Relaxed structures from a DFT study of atomic Cl adsorbed on Mo/N-terminated β-Mo2N(001)

They can include metastable forms and reference structures, such as a clean host or a free molecule. Learned potentials proposed many of the starting structures, and made any amorphous part.

A slab (ClMo72N36), relaxed in rev-vdW-DF2 with the first 72 atoms held:
109
Lattice="12.0037 0 0 -3.0009 9.0027 0 0 0 25" pbc="T T F"
Mo 1.511 1.5 6
Mo 7.512 1.5 6
Mo -1.49 4.501 6
Mo 4.511 4.501 6
Mo 1.51 7.502 6
Mo 7.512 7.502 6
N 0.01 0 6.094
N 6.012 0 6.094
N 3.011 3.001 6.094
N 9.013 3.001 6.094
N 0.01 6.002 6.094
N 6.012 6.002 6.094
Mo 4.511 1.5 6.188
Mo 10.513 1.5 6.188
Mo 1.511 4.501 6.188
Mo 7.512 4.501 6.188
Mo -1.49 7.502 6.188
Mo 4.511 7.502 6.188
Mo 3.011 0 7.997
Mo 9.013 0 7.997
Mo 0.01 3.001 7.997
Mo 6.012 3.001 7.997
Mo 3.011 6.002 7.997
Mo 9.013 6.002 7.997
N 1.511 1.5 8.091
N 7.512 1.5 8.091
N -1.49 4.501 8.091
N 4.511 4.501 8.091
N 1.51 7.502 8.091
N 7.512 7.502 8.091
Mo 0.01 0 8.185
Mo 6.012 0 8.185
Mo 3.011 3.001 8.185
Mo 9.013 3.001 8.185
Mo 0.01 6.002 8.185
Mo 6.012 6.002 8.185
Mo 4.511 1.5 9.993
Mo 10.513 1.5 9.993
Mo 1.511 4.501 9.993
Mo 7.512 4.501 9.993
Mo -1.49 7.502 9.993
Mo 4.511 7.502 9.993
N 3.011 0 10.088
N 9.013 0 10.088
N 0.01 3.001 10.088
N 6.012 3.001 10.088
N 3.011 6.002 10.088
N 9.013 6.002 10.088
Mo 1.511 1.5 10.182
Mo 7.512 1.5 10.182
Mo -1.49 4.501 10.182
Mo 4.511 4.501 10.182
Mo 1.51 7.502 10.182
Mo 7.512 7.502 10.182
Mo 0.01 0 11.99
Mo 6.012 0 11.99
Mo 3.011 3.001 11.99
Mo 9.013 3.001 11.99
Mo 0.01 6.002 11.99
Mo 6.012 6.002 11.99
N 4.511 1.5 12.084
N 10.513 1.5 12.084
N 1.511 4.501 12.084
N 7.512 4.501 12.084
N -1.49 7.502 12.084
N 4.511 7.502 12.084
Mo 3.011 0 12.178
Mo 9.013 0 12.178
Mo 0.01 3.001 12.178
Mo 6.012 3.001 12.178
Mo 3.011 6.002 12.178
Mo 9.013 6.002 12.178
N 3.011 2.997 14.047
N 0.006 0.003 14.067
N 9.01 3.001 14.062
Mo 4.503 4.501 14.126
N 0.008 6.005 14.056
N 6.012 6.006 14.056
N 3.015 8.999 14.065
Mo 1.526 1.506 14.164
Mo 7.526 1.486 14.163
Mo -1.491 4.497 14.16
Mo 1.506 4.514 14.25
Mo 1.529 7.494 14.169
Mo 7.515 7.502 14.166
Mo 4.495 1.505 14.267
Mo 10.516 1.511 14.272
Mo 7.504 4.5 14.261
Mo -1.481 7.513 14.268
Mo 4.524 7.514 14.263
Mo 3.004 0.006 15.993
Mo -0.008 2.994 15.971
Mo 6.023 2.983 15.971
Mo 2.962 5.933 16.016
Mo 9.008 5.995 15.979
Mo 6.012 8.999 15.98
Mo 6 0.026 16.059
Mo 8.985 3.015 16.058
Mo 2.951 3.084 16.094
Mo -0.005 6.037 16.054
Mo 6.044 6.029 16.052
Mo -2.995 8.993 16.064
N 4.584 4.494 16.23
N 1.505 1.498 16.304
N 7.527 1.488 16.342
N -1.492 4.507 16.316
N 1.51 7.521 16.318
N 7.527 7.512 16.347
Cl 2.205 4.53 18.06

A slab (ClMo72N36), relaxed in rev-vdW-DF2 with the first 72 atoms held:
109
Lattice="12.0037 0 0 -3.0009 9.0027 0 0 0 25" pbc="T T F"
Mo 1.511 1.5 6
Mo 7.512 1.5 6
Mo -1.49 4.501 6
Mo 4.511 4.501 6
Mo 1.51 7.502 6
Mo 7.512 7.502 6
N 0.01 0 6.094
N 6.012 0 6.094
N 3.011 3.001 6.094
N 9.013 3.001 6.094
N 0.01 6.002 6.094
N 6.012 6.002 6.094
Mo 4.511 1.5 6.188
Mo 10.513 1.5 6.188
Mo 1.511 4.501 6.188
Mo 7.512 4.501 6.188
Mo -1.49 7.502 6.188
Mo 4.511 7.502 6.188
Mo 3.011 0 7.997
Mo 9.013 0 7.997
Mo 0.01 3.001 7.997
Mo 6.012 3.001 7.997
Mo 3.011 6.002 7.997
Mo 9.013 6.002 7.997
N 1.511 1.5 8.091
N 7.512 1.5 8.091
N -1.49 4.501 8.091
N 4.511 4.501 8.091
N 1.51 7.502 8.091
N 7.512 7.502 8.091
Mo 0.01 0 8.185
Mo 6.012 0 8.185
Mo 3.011 3.001 8.185
Mo 9.013 3.001 8.185
Mo 0.01 6.002 8.185
Mo 6.012 6.002 8.185
Mo 4.511 1.5 9.993
Mo 10.513 1.5 9.993
Mo 1.511 4.501 9.993
Mo 7.512 4.501 9.993
Mo -1.49 7.502 9.993
Mo 4.511 7.502 9.993
N 3.011 0 10.088
N 9.013 0 10.088
N 0.01 3.001 10.088
N 6.012 3.001 10.088
N 3.011 6.002 10.088
N 9.013 6.002 10.088
Mo 1.511 1.5 10.182
Mo 7.512 1.5 10.182
Mo -1.49 4.501 10.182
Mo 4.511 4.501 10.182
Mo 1.51 7.502 10.182
Mo 7.512 7.502 10.182
Mo 0.01 0 11.99
Mo 6.012 0 11.99
Mo 3.011 3.001 11.99
Mo 9.013 3.001 11.99
Mo 0.01 6.002 11.99
Mo 6.012 6.002 11.99
N 4.511 1.5 12.084
N 10.513 1.5 12.084
N 1.511 4.501 12.084
N 7.512 4.501 12.084
N -1.49 7.502 12.084
N 4.511 7.502 12.084
Mo 3.011 0 12.178
Mo 9.013 0 12.178
Mo 0.01 3.001 12.178
Mo 6.012 3.001 12.178
Mo 3.011 6.002 12.178
Mo 9.013 6.002 12.178
N 0.009 6.005 14.048
N 0.006 0.003 14.065
N 3.014 2.998 14.056
N 9.013 2.997 14.056
Mo -1.482 4.501 14.126
N 6.014 6.001 14.061
N 3.015 8.999 14.067
Mo 1.492 1.509 14.168
Mo 7.51 1.501 14.165
Mo 1.516 4.49 14.249
Mo 4.512 4.506 14.16
Mo 1.495 7.497 14.166
Mo 7.499 7.517 14.162
Mo 4.502 1.49 14.268
Mo 10.5 1.487 14.262
Mo 7.521 4.502 14.261
Mo -1.474 7.498 14.268
Mo 4.508 7.492 14.271
Mo 9.012 0.003 15.979
Mo 6.016 3.007 15.98
Mo 0.06 3.07 16.014
Mo 3.03 6.008 15.97
Mo 9.002 6.018 15.972
Mo 0.015 8.996 15.993
Mo 6.017 0.011 16.064
Mo 3.024 2.969 16.054
Mo 8.982 2.974 16.052
Mo 0.073 5.92 16.094
Mo 6.04 5.988 16.058
Mo -2.98 8.977 16.058
N 10.443 4.51 16.231
N 1.51 1.484 16.316
N 7.499 1.491 16.346
N 4.513 4.496 16.315
N 1.518 7.506 16.305
N 7.498 7.514 16.342
Cl 0.819 4.463 18.057

A slab (ClMo72N36), relaxed in rev-vdW-DF2 with the first 72 atoms held:
109
Lattice="12.0037 0 0 -3.0009 9.0027 0 0 0 25" pbc="T T F"
Mo 1.511 1.5 6
Mo 7.512 1.5 6
Mo -1.49 4.501 6
Mo 4.511 4.501 6
Mo 1.51 7.502 6
Mo 7.512 7.502 6
N 0.01 0 6.094
N 6.012 0 6.094
N 3.011 3.001 6.094
N 9.013 3.001 6.094
N 0.01 6.002 6.094
N 6.012 6.002 6.094
Mo 4.511 1.5 6.188
Mo 10.513 1.5 6.188
Mo 1.511 4.501 6.188
Mo 7.512 4.501 6.188
Mo -1.49 7.502 6.188
Mo 4.511 7.502 6.188
Mo 3.011 0 7.997
Mo 9.013 0 7.997
Mo 0.01 3.001 7.997
Mo 6.012 3.001 7.997
Mo 3.011 6.002 7.997
Mo 9.013 6.002 7.997
N 1.511 1.5 8.091
N 7.512 1.5 8.091
N -1.49 4.501 8.091
N 4.511 4.501 8.091
N 1.51 7.502 8.091
N 7.512 7.502 8.091
Mo 0.01 0 8.185
Mo 6.012 0 8.185
Mo 3.011 3.001 8.185
Mo 9.013 3.001 8.185
Mo 0.01 6.002 8.185
Mo 6.012 6.002 8.185
Mo 4.511 1.5 9.993
Mo 10.513 1.5 9.993
Mo 1.511 4.501 9.993
Mo 7.512 4.501 9.993
Mo -1.49 7.502 9.993
Mo 4.511 7.502 9.993
N 3.011 0 10.088
N 9.013 0 10.088
N 0.01 3.001 10.088
N 6.012 3.001 10.088
N 3.011 6.002 10.088
N 9.013 6.002 10.088
Mo 1.511 1.5 10.182
Mo 7.512 1.5 10.182
Mo -1.49 4.501 10.182
Mo 4.511 4.501 10.182
Mo 1.51 7.502 10.182
Mo 7.512 7.502 10.182
Mo 0.01 0 11.99
Mo 6.012 0 11.99
Mo 3.011 3.001 11.99
Mo 9.013 3.001 11.99
Mo 0.01 6.002 11.99
Mo 6.012 6.002 11.99
N 4.511 1.5 12.084
N 10.513 1.5 12.084
N 1.511 4.501 12.084
N 7.512 4.501 12.084
N -1.49 7.502 12.084
N 4.511 7.502 12.084
Mo 3.011 0 12.178
Mo 9.013 0 12.178
Mo 0.01 3.001 12.178
Mo 6.012 3.001 12.178
Mo 3.011 6.002 12.178
Mo 9.013 6.002 12.178
N 6.011 0.003 14.046
N 3.006 3.004 14.065
N 9.016 2.998 14.067
N 0.01 5.997 14.056
N 6.014 5.998 14.057
Mo 1.518 7.503 14.126
N -2.989 9.002 14.062
Mo 1.496 1.516 14.163
Mo 7.495 1.494 14.165
Mo -1.494 4.501 14.166
Mo 4.493 4.51 14.169
Mo 7.513 7.506 14.16
Mo 4.528 1.497 14.268
Mo 10.511 1.49 14.271
Mo 1.499 4.49 14.262
Mo 7.503 4.492 14.268
Mo -1.482 7.503 14.261
Mo 4.516 7.49 14.25
Mo 2.999 0.017 15.971
Mo 9.031 0.006 15.971
Mo 0.01 3.005 15.979
Mo 6.017 2.994 15.993
Mo 9.017 6.008 15.98
Mo 3.059 6.071 16.016
Mo 3.023 2.975 16.059
Mo 9.018 3.011 16.064
Mo -0.021 5.974 16.052
Mo 6.028 5.966 16.054
Mo 3.072 8.921 16.093
Mo -2.963 8.988 16.058
N 1.439 7.51 16.23
N 1.496 1.512 16.342
N 7.519 1.504 16.305
N 4.512 4.483 16.318
N 10.499 4.491 16.347
N 7.514 7.496 16.316
Cl 3.813 7.473 18.059
